Relaxed structures: Fm-3m Al(100) on C2/c SrGa4O7(110)

12 cells of Al(100) on 2 of SrGa4O7(110), with [011] along [1-10]; the film is strained by −0.9% and −3.6% in the plane and +2.7% along its normal. The learned potential PET-MAD placed the film on the substrate, for up to three pairs of terminations. DFT then relaxed up to 6 Å on each side of the interface, with the rest of the substrate held and the rest of the film rigid, and the same atoms of each slab alone.

The interface (Al72Ga48O84Sr12), relaxed in r2SCAN+rVV10:
216
Lattice="-1.8224 7.9492 0 -11.4108 0 0 0 0 48" pbc="T T F"
O -8.216 6.52 7.077
O -2.511 6.52 7.077
O -8.882 2.22 7.635
O -3.177 2.22 7.635
Ga -12.447 5.745 7.634
Ga -6.741 5.745 7.634
Sr -10.846 1.06 7.921
Sr -5.141 1.06 7.921
O -11.157 6.934 7.865
O -5.452 6.934 7.865
O -6.655 4.141 8.429
O -0.949 4.141 8.429
Ga -9.464 6.577 8.441
Ga -3.759 6.577 8.441
Ga -8.395 3.324 8.891
Ga -2.69 3.324 8.891
O -9.525 4.855 9.232
O -3.82 4.855 9.232
O -8.671 7.88 9.437
O -2.966 7.88 9.437
Ga -11.135 4.125 9.89
Ga -5.429 4.125 9.89
O -10.811 2.353 10.072
O -5.106 2.353 10.072
O -7.939 2.747 10.586
O -2.234 2.747 10.586
Ga -7.528 0.978 10.738
Ga -1.823 0.978 10.738
O -11.817 5.146 11.195
O -6.112 5.146 11.195
O -9.183 0.22 11.26
O -3.478 0.22 11.26
Ga -10.378 1.594 11.67
Ga -4.673 1.594 11.67
Ga -11.108 6.524 12.13
Ga -5.402 6.524 12.13
O -6.338 0.902 12.199
O -0.633 0.902 12.199
Sr -7.924 4.218 12.649
Sr -2.218 4.218 12.649
O -9.448 6.194 12.829
O -3.742 6.194 12.829
O -9.732 2.572 13.032
O -4.027 2.572 13.032
O -12.3 6.7 13.54
O -6.595 6.7 13.54
Ga -8.255 7.468 13.457
Ga -2.55 7.468 13.457
O -12.105 3.738 14.575
O -6.4 3.738 14.575
Ga -10.445 2.971 14.657
Ga -4.74 2.971 14.657
O -8.968 7.866 15.082
O -3.262 7.866 15.082
O -9.252 4.244 15.286
O -3.547 4.244 15.286
Sr -10.776 6.221 15.466
Sr -5.071 6.221 15.466
O -10.54 1.587 15.916
O -4.834 1.587 15.916
Ga -7.592 3.914 15.984
Ga -1.887 3.914 15.984
Ga -6.5 0.877 16.462
Ga -0.794 0.877 16.462
O -7.687 2.271 16.878
O -1.982 2.271 16.878
O -12.585 5.318 16.894
O -6.88 5.318 16.894
Ga -9.352 1.523 17.369
Ga -3.647 1.523 17.369
O -10.776 7.697 17.542
O -5.071 7.697 17.542
O -6.101 0.131 18.081
O -0.396 0.131 18.081
Ga -7.526 6.306 18.254
Ga -1.82 6.306 18.254
O -9.998 2.51 18.729
O -4.293 2.51 18.729
O -9.191 5.557 18.746
O -3.485 5.557 18.746
Ga -10.378 6.951 19.162
Ga -4.673 6.951 19.162
Ga -9.286 3.914 19.639
Ga -3.58 3.914 19.639
O -12.043 6.241 19.707
O -6.338 6.241 19.707
Sr -6.101 1.608 20.157
Sr -0.396 1.608 20.157
O -7.625 3.584 20.337
O -1.92 3.584 20.337
O -9.732 7.912 20.541
O -4.027 7.912 20.541
O -10.478 4.09 21.048
O -4.773 4.09 21.048
Ga -12.138 4.858 20.966
Ga -6.433 4.858 20.966
O -10.283 1.129 22.083
O -4.577 1.129 22.083
Ga -8.623 0.361 22.166
Ga -2.917 0.361 22.166
O -7.145 5.256 22.591
O -1.44 5.256 22.591
O -7.43 1.635 22.795
O -1.725 1.635 22.795
Sr -8.954 3.611 22.974
Sr -3.249 3.611 22.974
O -4.81 6.894 23.372
Ga -11.471 1.31 23.49
Ga -5.77 1.304 23.489
O -10.505 6.977 23.473
Ga -12.17 6.207 23.946
Ga -6.461 6.185 23.951
O -10.791 2.739 24.363
O -5.157 2.74 24.405
O -7.59 7.626 24.449
O -1.931 7.616 24.398
Ga -3.624 6.885 24.827
Ga -9.297 6.891 24.91
O -8.876 5.117 25.028
O -3.209 5.132 25.005
O -11.707 5.461 25.531
O -6.058 5.461 25.574
Ga -11.435 3.659 25.771
Ga -5.754 3.681 25.824
O -4.372 7.945 26.072
O -1.722 2.989 26.217
O -7.947 0.013 26.295
O -7.367 3.032 26.57
Ga -2.893 4.381 26.631
Ga -8.646 4.418 26.709
Ga -1.813 1.328 27.071
O -4.459 3.495 27.134
O -10.23 3.576 27.179
Sr -6.45 7.326 27.176
Ga -7.531 1.387 27.434
Sr -11.905 7.12 27.353
O -11.498 1.095 27.515
O -2.204 5.433 27.916
O -8.228 5.737 27.868
O -5.95 1.198 28.447
O -3.096 1.314 28.453
O -8.955 1.215 28.605
Ga -10.633 2.348 28.619
Ga -4.554 2.658 28.842
Al -8.507 5.792 29.606
Al -2.08 5.2 29.651
Al -2.608 0.566 30.044
Al -6.105 0.577 30.247
Al -8.834 0.655 30.369
Al -6.025 6.455 30.464
Al -11.037 5.852 30.592
Al -0.909 2.806 30.691
Al -1.891 7.778 30.73
Al -9.579 3.518 30.774
Al -6.895 3.864 30.774
Al -4.239 4.307 30.786
Al -4.551 0.209 32.562
Al -3.114 6.201 32.638
Al -1.893 0.922 32.696
Al -10.603 1.575 32.686
Al -7.936 2.178 32.658
Al -9.122 7.52 32.664
Al -5.25 2.783 32.754
Al -2.553 3.542 32.806
Al -11.262 4.243 32.816
Al -8.502 4.931 32.816
Al -5.786 5.5 32.888
Al -11.806 6.895 32.901
Al -8.944 0.585 34.817
Al -6.266 1.207 34.804
Al -3.566 1.871 34.839
Al -9.551 3.207 34.806
Al -1.488 5.216 34.84
Al -7.448 6.558 34.846
Al -4.756 7.212 34.828
Al -0.847 2.554 34.855
Al -6.873 3.849 34.858
Al -4.166 4.527 34.87
Al -10.166 5.876 34.874
Al -2.085 7.874 34.855
Al -4.603 0.235 36.853
Al -1.902 0.898 36.853
Al -10.612 1.56 36.853
Al -7.911 2.223 36.853
Al -5.21 2.885 36.853
Al -2.51 3.548 36.853
Al -11.22 4.21 36.853
Al -8.519 4.872 36.853
Al -5.818 5.535 36.853
Al -3.117 6.197 36.853
Al -11.827 6.86 36.853
Al -9.126 7.522 36.853
Al -8.959 0.565 38.907
Al -6.258 1.228 38.907
Al -3.558 1.89 38.907
Al -0.857 2.552 38.907
Al -9.567 3.215 38.907
Al -6.866 3.877 38.907
Al -4.165 4.54 38.907
Al -1.464 5.202 38.907
Al -10.174 5.864 38.907
Al -7.473 6.527 38.907
Al -4.772 7.189 38.907
Al -2.072 7.852 38.907
Al -4.603 0.234 40.97
Al -1.903 0.897 40.97
Al -10.613 1.559 40.97
Al -7.912 2.221 40.97
Al -5.211 2.884 40.97
Al -2.51 3.546 40.97
Al -11.22 4.209 40.97
Al -8.519 4.871 40.97
Al -5.818 5.534 40.97
Al -3.118 6.196 40.97
Al -11.828 6.858 40.97
Al -9.127 7.521 40.97

The strained slab of Fm-3m Al(100) alone (Al72), relaxed in r2SCAN+rVV10:
72
Lattice="-1.8224 7.9492 0 -11.4108 0 0 0 0 24" pbc="T T F"
Al -8.959 0.545 6.862
Al -6.259 1.207 6.862
Al -3.558 1.87 6.862
Al -0.857 2.532 6.862
Al -9.567 3.195 6.862
Al -6.866 3.857 6.862
Al -4.165 4.519 6.862
Al -1.464 5.182 6.862
Al -10.174 5.844 6.862
Al -7.473 6.507 6.862
Al -4.773 7.169 6.862
Al -2.072 7.832 6.862
Al -4.605 0.213 8.955
Al -1.904 0.876 8.955
Al -10.614 1.538 8.955
Al -7.913 2.201 8.955
Al -5.212 2.863 8.955
Al -2.511 3.526 8.955
Al -11.221 4.188 8.955
Al -8.52 4.851 8.955
Al -5.819 5.513 8.955
Al -3.119 6.175 8.955
Al -11.829 6.838 8.955
Al -9.128 7.5 8.955
Al -8.959 0.545 11.007
Al -6.258 1.208 11.007
Al -3.558 1.87 11.007
Al -0.857 2.532 11.007
Al -9.567 3.195 11.007
Al -6.866 3.857 11.007
Al -4.165 4.52 11.007
Al -1.464 5.182 11.007
Al -10.174 5.845 11.007
Al -7.473 6.507 11.007
Al -4.772 7.169 11.007
Al -2.072 7.832 11.007
Al -4.604 0.214 13.023
Al -1.903 0.876 13.023
Al -10.613 1.539 13.023
Al -7.912 2.201 13.023
Al -5.211 2.864 13.023
Al -2.511 3.526 13.023
Al -11.221 4.188 13.023
Al -8.52 4.851 13.023
Al -5.819 5.513 13.023
Al -3.118 6.176 13.023
Al -11.828 6.838 13.023
Al -9.127 7.501 13.023
Al -8.96 0.543 15.077
Al -6.259 1.206 15.077
Al -3.558 1.868 15.077
Al -0.858 2.531 15.077
Al -9.568 3.193 15.077
Al -6.867 3.856 15.077
Al -4.166 4.518 15.077
Al -1.465 5.181 15.077
Al -10.175 5.843 15.077
Al -7.474 6.505 15.077
Al -4.773 7.168 15.077
Al -2.072 7.83 15.077
Al -4.604 0.213 17.141
Al -1.903 0.875 17.141
Al -10.614 1.537 17.141
Al -7.913 2.2 17.141
Al -5.212 2.862 17.141
Al -2.511 3.525 17.141
Al -11.221 4.187 17.141
Al -8.52 4.85 17.141
Al -5.819 5.512 17.141
Al -3.118 6.174 17.141
Al -11.828 6.837 17.141
Al -9.127 7.499 17.141
